Relaxed structures from a DFT study of the hcp Ru(0001) / 7 H atoms per nm² / hcp Ru(0001) junction

They can include metastable forms and reference structures, such as a clean host or a free molecule. Learned potentials proposed many of the starting structures, and made any amorphous part.

The stack (4 H and 90 Ru atoms), relaxed in r2SCAN under constraints:
94
Lattice="8.113 0 0 -4.0565 7.0261 0 0 0 33" pbc="T T F"
Ru 0 1.561 6.5
Ru 2.704 1.561 6.5
Ru 5.409 1.561 6.5
Ru -1.352 3.903 6.5
Ru 1.352 3.903 6.5
Ru 4.057 3.903 6.5
Ru -2.704 6.245 6.5
Ru 0 6.245 6.5
Ru 2.704 6.245 6.5
Ru 0 0 8.631
Ru 2.704 0 8.631
Ru 5.409 0 8.631
Ru -1.352 2.342 8.631
Ru 1.352 2.342 8.631
Ru 4.057 2.342 8.631
Ru -2.704 4.684 8.631
Ru 0 4.684 8.631
Ru 2.704 4.684 8.631
Ru -0.004 1.559 10.749
Ru 2.704 1.558 10.747
Ru 5.413 1.559 10.749
Ru -1.352 3.9 10.75
Ru 1.35 3.905 10.747
Ru 4.058 3.905 10.747
Ru -2.707 6.247 10.749
Ru 0.003 6.247 10.749
Ru 2.704 6.249 10.749
Ru 2.704 0.021 12.882
Ru 5.412 0.002 12.904
Ru 8.109 0.002 12.904
Ru 1.328 2.329 12.882
Ru 4.08 2.329 12.882
Ru 6.761 2.339 12.905
Ru 0.018 4.674 12.881
Ru 2.704 4.712 12.883
Ru 5.391 4.674 12.881
H 2.704 3.123 13.954
H -1.352 5.465 13.977
Ru 0.018 1.571 15.038
Ru 5.39 1.571 15.038
Ru 2.704 6.224 15.039
Ru 2.704 1.543 15.084
Ru -1.353 3.877 15.08
Ru 1.337 3.91 15.085
Ru 4.071 3.91 15.085
Ru -2.727 6.257 15.079
Ru 0.022 6.257 15.079
H 6.76 0.782 16.128
Ru 2.704 0.031 17.189
Ru 1.356 2.346 17.211
Ru 4.052 2.346 17.211
Ru -1.353 2.362 17.228
Ru 0.026 4.671 17.188
Ru 2.704 4.681 17.21
Ru 5.382 4.671 17.188
Ru -4.041 7.019 17.228
Ru 1.336 7.019 17.228
H -1.353 5.465 18.302
Ru 0.003 1.563 19.353
Ru 2.704 1.57 19.353
Ru 5.404 1.563 19.353
Ru -1.353 3.875 19.377
Ru 1.36 3.898 19.353
Ru 4.048 3.898 19.353
Ru 2.704 6.24 19.353
Ru -2.73 6.259 19.377
Ru 0.024 6.259 19.377
Ru 2.704 0.006 21.505
Ru 5.411 0.002 21.506
Ru 8.109 0.002 21.506
Ru 1.354 2.344 21.504
Ru 4.054 2.344 21.504
Ru 6.76 2.34 21.506
Ru 0.004 4.682 21.505
Ru 2.704 4.682 21.504
Ru 5.403 4.682 21.505
Ru -0.001 1.561 23.623
Ru 2.704 1.561 23.623
Ru 5.408 1.561 23.623
Ru -1.353 3.903 23.623
Ru 1.351 3.903 23.623
Ru 4.056 3.903 23.623
Ru -2.705 6.246 23.623
Ru -0.001 6.246 23.623
Ru 2.704 6.246 23.623
Ru -0.001 0 25.754
Ru 2.704 0 25.754
Ru 5.408 0 25.754
Ru -1.353 2.342 25.754
Ru 1.351 2.342 25.754
Ru 4.056 2.342 25.754
Ru -2.705 4.684 25.754
Ru -0.001 4.684 25.754
Ru 2.704 4.684 25.754

The stack (4 H and 90 Ru atoms), relaxed in r2SCAN under constraints:
94
Lattice="8.113 0 0 -4.0565 7.0261 0 0 0 33" pbc="T T F"
Ru 0 1.561 6.5
Ru 2.704 1.561 6.5
Ru 5.409 1.561 6.5
Ru -1.352 3.903 6.5
Ru 1.352 3.903 6.5
Ru 4.057 3.903 6.5
Ru -2.704 6.245 6.5
Ru 0 6.245 6.5
Ru 2.704 6.245 6.5
Ru 0 0 8.631
Ru 2.704 0 8.631
Ru 5.409 0 8.631
Ru -1.352 2.342 8.631
Ru 1.352 2.342 8.631
Ru 4.057 2.342 8.631
Ru -2.704 4.684 8.631
Ru 0 4.684 8.631
Ru 2.704 4.684 8.631
Ru -0.005 1.564 10.749
Ru 2.709 1.564 10.749
Ru 5.409 1.563 10.75
Ru -1.354 3.902 10.749
Ru 1.352 3.906 10.749
Ru 4.057 3.902 10.75
Ru -2.705 6.24 10.749
Ru 0.003 6.243 10.748
Ru 2.701 6.244 10.749
Ru 5.41 0.002 12.901
Ru 4.063 2.347 12.9
Ru 6.753 2.343 12.898
Ru 1.352 2.373 12.879
Ru 0.004 4.683 12.901
Ru 2.703 4.684 12.904
Ru 5.404 4.673 12.897
Ru -1.326 7.015 12.876
Ru 4.027 7.013 12.877
H 1.354 0.787 13.959
Ru 5.411 1.559 15.047
Ru -1.354 3.873 15.024
Ru 1.354 3.911 15.043
Ru 4.055 3.9 15.043
Ru -2.733 6.224 15.045
Ru 2.695 6.243 15.047
Ru 0.034 6.253 15.026
Ru -0.033 1.573 15.066
Ru 2.734 1.58 15.062
H -1.348 5.456 16.118
Ru 2.736 0.007 17.193
Ru 5.415 0.003 17.196
Ru 4.091 2.336 17.169
Ru 6.752 2.34 17.194
Ru 1.328 2.362 17.15
Ru 0.02 4.676 17.216
Ru 2.703 4.713 17.171
Ru 5.389 4.664 17.213
Ru 4.02 7.015 17.177
H 1.345 0.783 18.282
H 2.703 3.121 18.283
Ru 5.417 1.557 19.346
Ru -1.353 3.898 19.345
Ru 0.011 6.243 19.349
Ru 2.697 6.25 19.35
Ru 2.73 1.549 19.394
Ru -0.036 1.571 19.372
Ru 1.328 3.925 19.375
Ru 4.079 3.916 19.37
Ru -2.708 6.218 19.37
Ru 1.347 2.344 21.506
Ru 4.064 2.341 21.506
Ru 6.757 2.342 21.504
Ru -2.703 4.683 21.506
Ru -0.001 4.686 21.505
Ru 2.702 4.69 21.505
Ru -1.348 7.021 21.507
Ru 1.353 7.025 21.503
Ru 4.05 7.024 21.505
Ru -0.001 1.561 23.623
Ru 2.704 1.561 23.623
Ru 5.408 1.561 23.623
Ru -1.353 3.903 23.623
Ru 1.351 3.903 23.623
Ru 4.056 3.903 23.623
Ru -2.705 6.246 23.623
Ru -0.001 6.246 23.623
Ru 2.704 6.246 23.623
Ru -0.001 0 25.754
Ru 2.704 0 25.754
Ru 5.408 0 25.754
Ru -1.353 2.342 25.754
Ru 1.351 2.342 25.754
Ru 4.056 2.342 25.754
Ru -2.705 4.684 25.754
Ru -0.001 4.684 25.754
Ru 2.704 4.684 25.754

The stack (4 H and 90 Ru atoms), relaxed in r2SCAN under constraints:
94
Lattice="8.113 0 0 -4.0565 7.0261 0 0 0 33" pbc="T T F"
Ru 0 1.561 6.5
Ru 2.704 1.561 6.5
Ru 5.409 1.561 6.5
Ru -1.352 3.903 6.5
Ru 1.352 3.903 6.5
Ru 4.057 3.903 6.5
Ru -2.704 6.245 6.5
Ru 0 6.245 6.5
Ru 2.704 6.245 6.5
Ru 0 0 8.631
Ru 2.704 0 8.631
Ru 5.409 0 8.631
Ru -1.352 2.342 8.631
Ru 1.352 2.342 8.631
Ru 4.057 2.342 8.631
Ru -2.704 4.684 8.631
Ru 0 4.684 8.631
Ru 2.704 4.684 8.631
Ru 0.003 1.561 10.749
Ru 2.697 1.563 10.747
Ru 5.413 1.559 10.747
Ru -1.346 3.905 10.749
Ru 4.052 3.909 10.746
Ru -2.707 6.246 10.746
Ru 0.001 6.239 10.749
Ru 2.706 6.243 10.748
Ru 1.35 3.904 10.751
Ru 0.001 0.005 12.908
Ru -1.318 2.332 12.882
Ru 1.344 2.346 12.908
Ru 4.03 2.355 12.859
Ru -2.702 4.711 12.883
Ru 0.006 4.679 12.904
Ru 2.693 4.686 12.904
Ru -1.377 7.013 12.883
Ru 1.376 7.004 12.879
H 4.058 0.783 13.958
H 5.414 3.119 13.965
Ru -2.687 6.263 15.041
Ru 2.685 6.254 15.038
Ru 5.429 1.545 15.104
Ru 0.006 1.56 15.059
Ru 2.675 1.568 15.084
Ru -1.324 3.915 15.077
Ru 1.348 3.901 15.055
Ru 4.027 3.894 15.063
Ru 0 6.22 15.08
H 4.06 5.473 16.136
Ru 0 0.024 17.227
Ru 2.706 0.004 17.211
Ru 5.404 0 17.213
Ru 1.373 2.331 17.185
Ru 4.052 2.337 17.213
Ru 6.742 2.329 17.189
Ru -2.687 4.679 17.229
Ru 0.002 4.713 17.188
Ru 2.683 4.677 17.228
H 0 3.124 18.308
Ru 0 1.534 19.378
Ru 2.711 1.556 19.353
Ru 5.4 1.556 19.353
Ru -1.377 3.918 19.377
Ru 1.376 3.917 19.377
Ru 4.055 3.899 19.353
Ru -2.702 6.248 19.354
Ru 2.701 6.248 19.353
Ru -0.001 6.254 19.353
Ru 2.705 0.002 21.504
Ru 5.406 0.001 21.503
Ru 1.356 2.339 21.506
Ru 4.056 2.341 21.503
Ru 6.755 2.34 21.505
Ru 0 4.69 21.505
Ru 2.706 4.686 21.506
Ru 5.405 4.686 21.506
Ru 4.056 7.024 21.507
Ru -0.001 1.562 23.623
Ru 2.704 1.562 23.623
Ru 5.408 1.562 23.623
Ru -1.353 3.904 23.623
Ru 1.351 3.904 23.623
Ru 4.056 3.904 23.623
Ru -2.705 6.246 23.623
Ru -0.001 6.246 23.623
Ru 2.704 6.246 23.623
Ru -0.001 0 25.755
Ru 2.704 0 25.755
Ru 5.408 0 25.755
Ru -1.353 2.342 25.755
Ru 1.351 2.342 25.755
Ru 4.056 2.342 25.755
Ru -2.705 4.684 25.755
Ru -0.001 4.684 25.755
Ru 2.704 4.684 25.755

One of the parted halves (2 H and 45 Ru atoms), relaxed in r2SCAN with the first 18 atoms held:
47
Lattice="8.113 0 0 -4.0565 7.0261 0 0 0 33" pbc="T T F"
Ru 0 1.561 6.5
Ru 2.704 1.561 6.5
Ru 5.409 1.561 6.5
Ru -1.352 3.903 6.5
Ru 1.352 3.903 6.5
Ru 4.057 3.903 6.5
Ru -2.704 6.245 6.5
Ru 0 6.245 6.5
Ru 2.704 6.245 6.5
Ru 0 0 8.631
Ru 2.704 0 8.631
Ru 5.409 0 8.631
Ru -1.352 2.342 8.631
Ru 1.352 2.342 8.631
Ru 4.057 2.342 8.631
Ru -2.704 4.684 8.631
Ru 0 4.684 8.631
Ru 2.704 4.684 8.631
Ru 0 1.56 10.769
Ru 2.704 1.558 10.76
Ru 5.409 1.56 10.769
Ru -1.352 3.899 10.76
Ru 1.35 3.903 10.761
Ru 4.058 3.903 10.761
Ru -2.706 6.245 10.76
Ru 0.001 6.245 10.76
Ru 2.704 6.244 10.769
Ru -1.352 2.342 12.911
Ru 1.361 2.347 12.909
Ru 4.047 2.347 12.908
Ru -2.697 4.687 12.9
Ru -0.007 4.688 12.9
Ru 2.704 4.673 12.91
Ru -4.054 7.023 12.912
Ru -1.352 7.02 12.901
Ru 1.35 7.023 12.912
Ru 2.705 1.545 14.978
Ru 0.002 1.559 14.974
Ru 5.407 1.56 14.974
Ru -1.352 3.904 14.954
Ru 1.336 3.911 14.978
Ru 4.073 3.91 14.978
Ru -2.702 6.242 14.954
Ru -0.002 6.242 14.954
Ru 2.705 6.24 14.977
H 6.76 0.785 16.05
H 2.704 3.128 16.036

One of the parted halves (2 H and 45 Ru atoms), relaxed in r2SCAN with the first 18 atoms held:
47
Lattice="8.113 0 0 -4.0565 7.0261 0 0 0 33" pbc="T T F"
Ru -0.001 1.562 23.623
Ru 2.703 1.562 23.623
Ru 5.408 1.562 23.623
Ru -1.353 3.904 23.623
Ru 1.351 3.904 23.623
Ru 4.056 3.904 23.623
Ru -2.705 6.247 23.623
Ru -0.001 6.247 23.623
Ru 2.703 6.247 23.623
Ru -0.001 0.001 25.754
Ru 2.703 0.001 25.754
Ru 5.408 0.001 25.754
Ru -1.353 2.343 25.754
Ru 1.351 2.343 25.754
Ru 4.056 2.343 25.754
Ru -2.705 4.685 25.754
Ru -0.001 4.685 25.754
Ru 2.703 4.685 25.754
H 4.056 0.778 16.203
H 4.055 5.461 16.219
Ru -0.001 0.017 17.276
Ru 2.701 0.003 17.279
Ru 5.41 0.003 17.279
Ru -1.352 2.346 17.3
Ru 1.35 2.346 17.3
Ru 4.055 2.348 17.276
Ru -2.689 4.678 17.276
Ru -0.001 4.684 17.3
Ru 2.686 4.679 17.276
Ru 2.701 1.565 19.342
Ru 5.41 1.565 19.342
Ru 4.055 3.915 19.344
Ru -2.714 6.242 19.345
Ru -0.001 6.246 19.342
Ru 2.712 6.241 19.345
Ru -0.001 1.569 19.353
Ru -1.347 3.901 19.354
Ru 1.344 3.901 19.354
Ru -0.001 0.004 21.493
Ru 2.703 0.003 21.484
Ru 5.408 0.003 21.484
Ru 1.353 2.343 21.494
Ru 4.056 2.345 21.484
Ru 6.758 2.344 21.494
Ru -2.704 4.686 21.493
Ru -0.001 4.689 21.494
Ru 2.702 4.685 21.493

One of the parted halves (2 H and 54 Ru atoms), relaxed in r2SCAN with the first 18 atoms held:
56
Lattice="8.113 0 0 -4.0565 7.0261 0 0 0 33" pbc="T T F"
Ru 0 1.561 6.5
Ru 2.704 1.561 6.5
Ru 5.409 1.561 6.5
Ru -1.352 3.903 6.5
Ru 1.352 3.903 6.5
Ru 4.057 3.903 6.5
Ru -2.704 6.245 6.5
Ru 0 6.245 6.5
Ru 2.704 6.245 6.5
Ru 0 0 8.631
Ru 2.704 0 8.631
Ru 5.409 0 8.631
Ru -1.352 2.342 8.631
Ru 1.352 2.342 8.631
Ru 4.057 2.342 8.631
Ru -2.704 4.684 8.631
Ru 0 4.684 8.631
Ru 2.704 4.684 8.631
Ru 0.001 1.56 10.747
Ru 2.704 1.563 10.749
Ru 5.408 1.56 10.747
Ru -1.352 3.904 10.746
Ru 1.356 3.903 10.749
Ru 4.053 3.903 10.749
Ru -2.705 6.245 10.747
Ru 0.001 6.245 10.747
Ru 2.704 6.243 10.75
Ru -1.352 2.343 12.893
Ru 1.349 2.342 12.907
Ru 4.059 2.342 12.907
Ru 0 4.682 12.904
Ru 2.704 4.685 12.913
Ru 5.409 4.682 12.904
Ru -4.055 7.024 12.902
Ru -1.352 7.024 12.905
Ru 1.351 7.024 12.902
Ru -0.007 1.559 15.031
Ru 2.704 1.564 15.035
Ru 5.416 1.559 15.032
Ru -1.352 3.901 15.043
Ru 1.35 3.902 15.039
Ru 4.059 3.902 15.039
Ru -2.704 6.246 15.03
Ru -0.001 6.246 15.03
Ru 2.705 6.255 15.038
Ru 0.023 0.004 17.104
Ru 5.386 0.005 17.103
Ru 1.344 2.34 17.09
Ru 4.065 2.339 17.09
Ru -1.352 2.356 17.078
Ru -2.688 4.687 17.076
Ru -0.016 4.688 17.075
Ru 2.705 4.677 17.125
Ru -1.352 7.02 17.068
H 2.705 3.118 18.183
H 2.704 6.251 18.161

One of the parted halves (2 H and 36 Ru atoms), relaxed in r2SCAN with the first 18 atoms held:
38
Lattice="8.113 0 0 -4.0565 7.0261 0 0 0 33" pbc="T T F"
Ru -0.001 1.562 23.623
Ru 2.703 1.562 23.623
Ru 5.408 1.562 23.623
Ru -1.353 3.904 23.623
Ru 1.351 3.904 23.623
Ru 4.056 3.904 23.623
Ru -2.705 6.247 23.623
Ru -0.001 6.247 23.623
Ru 2.703 6.247 23.623
Ru -0.001 0.001 25.754
Ru 2.703 0.001 25.754
Ru 5.408 0.001 25.754
Ru -1.353 2.343 25.754
Ru 1.351 2.343 25.754
Ru 4.056 2.343 25.754
Ru -2.705 4.685 25.754
Ru -0.001 4.685 25.754
Ru 2.703 4.685 25.754
H 6.759 0.778 18.378
H -1.354 5.461 18.364
Ru 0.016 1.576 19.425
Ru 2.703 1.566 19.449
Ru 5.39 1.576 19.425
Ru -1.353 3.902 19.426
Ru 1.353 3.905 19.449
Ru 4.054 3.906 19.449
Ru 2.703 6.229 19.422
Ru -2.71 6.252 19.429
Ru 0.004 6.252 19.429
Ru 2.703 0.006 21.492
Ru 5.414 0.008 21.494
Ru 8.106 0.008 21.493
Ru 1.354 2.348 21.501
Ru 4.052 2.348 21.501
Ru 6.76 2.339 21.495
Ru -2.707 4.687 21.491
Ru 0 4.687 21.491
Ru 2.703 4.685 21.5

One of the parted halves (2 H and 36 Ru atoms), relaxed in r2SCAN with the first 18 atoms held:
38
Lattice="8.113 0 0 -4.0565 7.0261 0 0 0 33" pbc="T T F"
Ru 0 1.561 6.5
Ru 2.704 1.561 6.5
Ru 5.409 1.561 6.5
Ru -1.352 3.903 6.5
Ru 1.352 3.903 6.5
Ru 4.057 3.903 6.5
Ru -2.704 6.245 6.5
Ru 0 6.245 6.5
Ru 2.704 6.245 6.5
Ru 0 0 8.631
Ru 2.704 0 8.631
Ru 5.409 0 8.631
Ru -1.352 2.342 8.631
Ru 1.352 2.342 8.631
Ru 4.057 2.342 8.631
Ru -2.704 4.684 8.631
Ru 0 4.684 8.631
Ru 2.704 4.684 8.631
Ru 0.001 1.557 10.755
Ru 2.705 1.559 10.761
Ru 5.408 1.558 10.758
Ru -1.352 3.9 10.753
Ru 1.354 3.901 10.765
Ru 4.055 3.905 10.751
Ru -2.709 6.239 10.758
Ru 0.001 6.241 10.759
Ru 2.708 6.238 10.753
Ru 8.098 0.013 12.834
Ru -1.344 2.345 12.799
Ru 1.345 2.352 12.807
Ru 4.057 2.353 12.824
Ru 0.007 4.669 12.806
Ru 2.692 4.675 12.807
Ru 5.415 4.659 12.833
Ru 1.365 7.016 12.822
Ru -1.349 7.024 12.851
H 4.059 0.787 13.895
H -2.713 6.227 13.884

One of the parted halves (2 H and 54 Ru atoms), relaxed in r2SCAN with the first 18 atoms held:
56
Lattice="8.113 0 0 -4.0565 7.0261 0 0 0 33" pbc="T T F"
Ru -0.001 1.562 23.623
Ru 2.703 1.562 23.623
Ru 5.408 1.562 23.623
Ru -1.353 3.904 23.623
Ru 1.351 3.904 23.623
Ru 4.056 3.904 23.623
Ru -2.705 6.247 23.623
Ru -0.001 6.247 23.623
Ru 2.703 6.247 23.623
Ru -0.001 0.001 25.754
Ru 2.703 0.001 25.754
Ru 5.408 0.001 25.754
Ru -1.353 2.343 25.754
Ru 1.351 2.343 25.754
Ru 4.056 2.343 25.754
Ru -2.705 4.685 25.754
Ru -0.001 4.685 25.754
Ru 2.703 4.685 25.754
H 6.76 0.784 14.071
H 4.048 2.335 14.089
Ru 5.415 1.557 15.132
Ru 4.063 3.922 15.15
Ru 2.688 1.547 15.153
Ru 0.009 1.559 15.163
Ru -1.347 3.916 15.179
Ru 1.338 3.91 15.176
Ru -2.696 6.239 15.186
Ru -0.01 6.231 15.178
Ru 2.705 6.234 15.162
Ru 2.704 0 17.222
Ru -1.349 2.342 17.216
Ru 1.356 2.349 17.224
Ru 4.047 2.349 17.217
Ru -2.704 4.684 17.224
Ru 0.001 4.683 17.213
Ru 2.701 4.678 17.223
Ru 1.352 7.023 17.214
Ru 4.056 7.025 17.217
Ru 0 1.565 19.347
Ru 5.407 1.563 19.34
Ru -2.704 6.247 19.348
Ru 2.702 6.246 19.347
Ru 2.703 1.562 19.351
Ru -1.352 3.905 19.351
Ru 1.349 3.907 19.36
Ru 4.057 3.905 19.352
Ru 0 6.247 19.351
Ru 2.704 0.002 21.507
Ru 5.41 0.004 21.504
Ru 8.11 0.002 21.504
Ru 1.351 2.342 21.506
Ru 4.057 2.343 21.504
Ru 6.759 2.34 21.505
Ru -0.002 4.686 21.509
Ru 2.705 4.686 21.507
Ru 5.408 4.684 21.507

One of the parted halves (2 H and 45 Ru atoms), relaxed in r2SCAN with the first 18 atoms held:
47
Lattice="8.113 0 0 -4.0565 7.0261 0 0 0 33" pbc="T T F"
Ru 0 1.561 6.5
Ru 2.704 1.561 6.5
Ru 5.409 1.561 6.5
Ru -1.352 3.903 6.5
Ru 1.352 3.903 6.5
Ru 4.057 3.903 6.5
Ru -2.704 6.245 6.5
Ru 0 6.245 6.5
Ru 2.704 6.245 6.5
Ru 0 0 8.631
Ru 2.704 0 8.631
Ru 5.409 0 8.631
Ru -1.352 2.342 8.631
Ru 1.352 2.342 8.631
Ru 4.057 2.342 8.631
Ru -2.704 4.684 8.631
Ru 0 4.684 8.631
Ru 2.704 4.684 8.631
Ru 0.001 1.559 10.763
Ru 2.702 1.561 10.754
Ru 5.41 1.562 10.761
Ru -1.35 3.901 10.766
Ru 1.352 3.901 10.763
Ru 4.055 3.901 10.766
Ru -2.704 6.245 10.765
Ru -0.001 6.242 10.762
Ru 2.706 6.244 10.77
Ru 2.709 0.005 12.898
Ru 5.4 0.006 12.906
Ru -1.351 2.34 12.901
Ru 1.354 2.34 12.914
Ru 4.054 2.335 12.899
Ru 0 4.683 12.902
Ru 2.706 4.68 12.91
Ru 5.409 4.681 12.908
Ru -4.052 7.024 12.909
Ru -1.34 3.894 14.949
Ru 0.009 1.572 14.958
Ru 2.69 1.567 14.957
Ru 5.417 1.581 14.983
Ru 1.343 3.889 14.957
Ru 4.057 3.888 14.971
Ru -2.692 6.244 14.971
Ru -0.016 6.229 14.982
Ru 2.711 6.239 15.002
H 1.347 7.022 16.034
H 4.06 5.466 16.056

One of the parted halves (2 H and 45 Ru atoms), relaxed in r2SCAN with the first 18 atoms held:
47
Lattice="8.113 0 0 -4.0565 7.0261 0 0 0 33" pbc="T T F"
Ru -0.001 1.562 23.623
Ru 2.703 1.562 23.623
Ru 5.408 1.562 23.623
Ru -1.353 3.904 23.623
Ru 1.351 3.904 23.623
Ru 4.056 3.904 23.623
Ru -2.705 6.247 23.623
Ru -0.001 6.247 23.623
Ru 2.703 6.247 23.623
Ru -0.001 0.001 25.754
Ru 2.703 0.001 25.754
Ru 5.408 0.001 25.754
Ru -1.353 2.343 25.754
Ru 1.351 2.343 25.754
Ru 4.056 2.343 25.754
Ru -2.705 4.685 25.754
Ru -0.001 4.685 25.754
Ru 2.703 4.685 25.754
H 2.704 1.572 16.221
H 4.055 5.463 16.211
Ru 5.407 0.003 17.298
Ru 8.102 0.008 17.275
Ru 1.343 2.349 17.271
Ru 4.074 2.343 17.27
Ru 6.752 2.343 17.305
Ru -2.694 4.683 17.284
Ru -0.001 4.694 17.306
Ru 2.692 4.692 17.275
Ru -1.342 7.018 17.272
Ru 2.701 1.565 19.344
Ru 4.057 3.91 19.344
Ru -2.708 6.245 19.345
Ru 2.705 6.245 19.329
Ru -0.005 1.571 19.355
Ru 5.414 1.563 19.353
Ru -1.345 3.901 19.356
Ru 1.342 3.902 19.355
Ru 0.002 6.244 19.354
Ru -0.001 0.002 21.491
Ru 2.704 0.001 21.483
Ru 5.408 0.002 21.491
Ru 1.351 2.344 21.492
Ru 4.057 2.346 21.482
Ru 6.758 2.341 21.498
Ru -2.707 4.688 21.487
Ru 0.002 4.689 21.497
Ru 2.703 4.686 21.49

One of the parted halves (2 H and 36 Ru atoms), relaxed in r2SCAN with the first 18 atoms held:
38
Lattice="8.113 0 0 -4.0565 7.0261 0 0 0 33" pbc="T T F"
Ru 0 1.561 6.5
Ru 2.704 1.561 6.5
Ru 5.409 1.561 6.5
Ru -1.352 3.903 6.5
Ru 1.352 3.903 6.5
Ru 4.057 3.903 6.5
Ru -2.704 6.245 6.5
Ru 0 6.245 6.5
Ru 2.704 6.245 6.5
Ru 0 0 8.631
Ru 2.704 0 8.631
Ru 5.409 0 8.631
Ru -1.352 2.342 8.631
Ru 1.352 2.342 8.631
Ru 4.057 2.342 8.631
Ru -2.704 4.684 8.631
Ru 0 4.684 8.631
Ru 2.704 4.684 8.631
Ru 0 1.565 10.759
Ru 2.708 1.556 10.753
Ru 5.406 1.556 10.753
Ru -1.346 3.897 10.761
Ru 1.346 3.897 10.76
Ru 4.056 3.899 10.761
Ru -2.703 6.243 10.762
Ru 0 6.246 10.754
Ru 2.703 6.243 10.763
Ru 0 0.002 12.829
Ru 1.37 2.329 12.829
Ru 4.057 2.339 12.805
Ru 6.743 2.328 12.829
Ru -2.7 4.679 12.825
Ru 0 4.702 12.832
Ru 2.7 4.679 12.825
Ru -1.35 7.025 12.805
Ru 1.351 7.025 12.805
H 0 3.126 13.875
H 4.056 5.468 13.892

One of the parted halves (2 H and 54 Ru atoms), relaxed in r2SCAN with the first 18 atoms held:
56
Lattice="8.113 0 0 -4.0565 7.0261 0 0 0 33" pbc="T T F"
Ru -0.001 1.562 23.623
Ru 2.703 1.562 23.623
Ru 5.408 1.562 23.623
Ru -1.353 3.904 23.623
Ru 1.351 3.904 23.623
Ru 4.056 3.904 23.623
Ru -2.705 6.247 23.623
Ru -0.001 6.247 23.623
Ru 2.703 6.247 23.623
Ru -0.001 0.001 25.754
Ru 2.703 0.001 25.754
Ru 5.408 0.001 25.754
Ru -1.353 2.343 25.754
Ru 1.351 2.343 25.754
Ru 4.056 2.343 25.754
Ru -2.705 4.685 25.754
Ru -0.001 4.685 25.754
Ru 2.703 4.685 25.754
H 4.06 0.756 14.086
H 5.434 3.136 14.086
Ru 5.415 1.555 15.129
Ru 0.009 1.547 15.18
Ru 2.683 1.554 15.16
Ru -1.348 3.913 15.159
Ru 1.362 3.898 15.181
Ru 4.049 3.92 15.159
Ru -0.009 6.234 15.158
Ru 2.722 6.244 15.18
Ru -2.718 6.25 15.184
Ru 8.11 0.001 17.222
Ru -1.345 2.348 17.214
Ru 1.346 2.35 17.224
Ru 4.057 2.341 17.204
Ru -2.702 4.68 17.215
Ru 0.01 4.68 17.233
Ru 2.695 4.687 17.224
Ru -1.349 7.024 17.215
Ru 1.351 7.017 17.212
Ru 2.704 1.562 19.343
Ru 5.41 1.562 19.341
Ru 4.056 3.904 19.344
Ru -2.704 6.247 19.346
Ru 0 1.562 19.355
Ru -1.352 3.905 19.352
Ru 1.355 3.904 19.366
Ru -0.001 6.247 19.353
Ru 2.706 6.248 19.355
Ru 0 0 21.51
Ru 2.705 0.002 21.506
Ru 5.406 0.004 21.505
Ru 1.353 2.341 21.508
Ru 4.059 2.342 21.503
Ru 6.757 2.344 21.505
Ru -0.001 4.686 21.508
Ru 2.707 4.685 21.508
Ru 5.408 4.683 21.506

One of the parted halves (2 H and 54 Ru atoms), relaxed in r2SCAN with the first 18 atoms held:
56
Lattice="8.113 0 0 -4.0565 7.0261 0 0 0 33" pbc="T T F"
Ru 0 1.561 6.5
Ru 2.704 1.561 6.5
Ru 5.409 1.561 6.5
Ru -1.352 3.903 6.5
Ru 1.352 3.903 6.5
Ru 4.057 3.903 6.5
Ru -2.704 6.245 6.5
Ru 0 6.245 6.5
Ru 2.704 6.245 6.5
Ru 0 0 8.631
Ru 2.704 0 8.631
Ru 5.409 0 8.631
Ru -1.352 2.342 8.631
Ru 1.352 2.342 8.631
Ru 4.057 2.342 8.631
Ru -2.704 4.684 8.631
Ru 0 4.684 8.631
Ru 2.704 4.684 8.631
Ru 0 1.562 10.746
Ru 2.703 1.561 10.745
Ru 5.41 1.561 10.747
Ru 1.351 3.906 10.75
Ru 4.056 3.904 10.747
Ru -2.704 6.245 10.746
Ru 0.002 6.242 10.749
Ru 2.702 6.244 10.749
Ru -1.351 3.904 10.75
Ru 0.001 -0.001 12.905
Ru 5.407 0 12.907
Ru -1.351 2.341 12.902
Ru 1.353 2.341 12.903
Ru 4.054 2.34 12.894
Ru -2.705 4.684 12.902
Ru -0.001 4.683 12.914
Ru 2.705 4.682 12.907
Ru -1.352 7.025 12.903
Ru 0.001 1.562 15.03
Ru 2.706 1.563 15.042
Ru 5.406 1.568 15.031
Ru -1.361 3.897 15.038
Ru 1.356 3.904 15.038
Ru 4.061 3.898 15.029
Ru -2.704 6.246 15.032
Ru 0 6.249 15.04
Ru 2.705 6.247 15.036
Ru 0.01 0.008 17.068
Ru 2.696 0.015 17.077
Ru 5.41 0.012 17.091
Ru 1.358 2.331 17.076
Ru 4.044 2.336 17.077
Ru 6.768 2.324 17.104
Ru 0.008 4.69 17.122
Ru 2.714 4.687 17.09
Ru 5.393 4.698 17.103
H -1.356 3.91 18.163
H 1.354 5.461 18.182

One of the parted halves (2 H and 36 Ru atoms), relaxed in r2SCAN with the first 18 atoms held:
38
Lattice="8.113 0 0 -4.0565 7.0261 0 0 0 33" pbc="T T F"
Ru -0.001 1.562 23.623
Ru 2.703 1.562 23.623
Ru 5.408 1.562 23.623
Ru -1.353 3.904 23.623
Ru 1.351 3.904 23.623
Ru 4.056 3.904 23.623
Ru -2.705 6.247 23.623
Ru -0.001 6.247 23.623
Ru 2.703 6.247 23.623
Ru -0.001 0.001 25.754
Ru 2.703 0.001 25.754
Ru 5.408 0.001 25.754
Ru -1.353 2.343 25.754
Ru 1.351 2.343 25.754
Ru 4.056 2.343 25.754
Ru -2.705 4.685 25.754
Ru -0.001 4.685 25.754
Ru 2.703 4.685 25.754
H 4.056 0.779 18.361
H -0.001 3.121 18.379
Ru -0.001 1.545 19.422
Ru 2.699 1.568 19.429
Ru 5.412 1.568 19.429
Ru -1.371 3.918 19.425
Ru 1.37 3.918 19.425
Ru 4.056 3.908 19.449
Ru -2.706 6.248 19.448
Ru -0.001 6.245 19.425
Ru 2.705 6.247 19.449
Ru -0.001 0.001 21.5
Ru 2.702 0.003 21.491
Ru 5.409 0.003 21.491
Ru -1.347 2.349 21.493
Ru 1.345 2.349 21.493
Ru 4.056 2.348 21.492
Ru -2.708 4.69 21.501
Ru -0.001 4.681 21.495
Ru 2.707 4.69 21.501
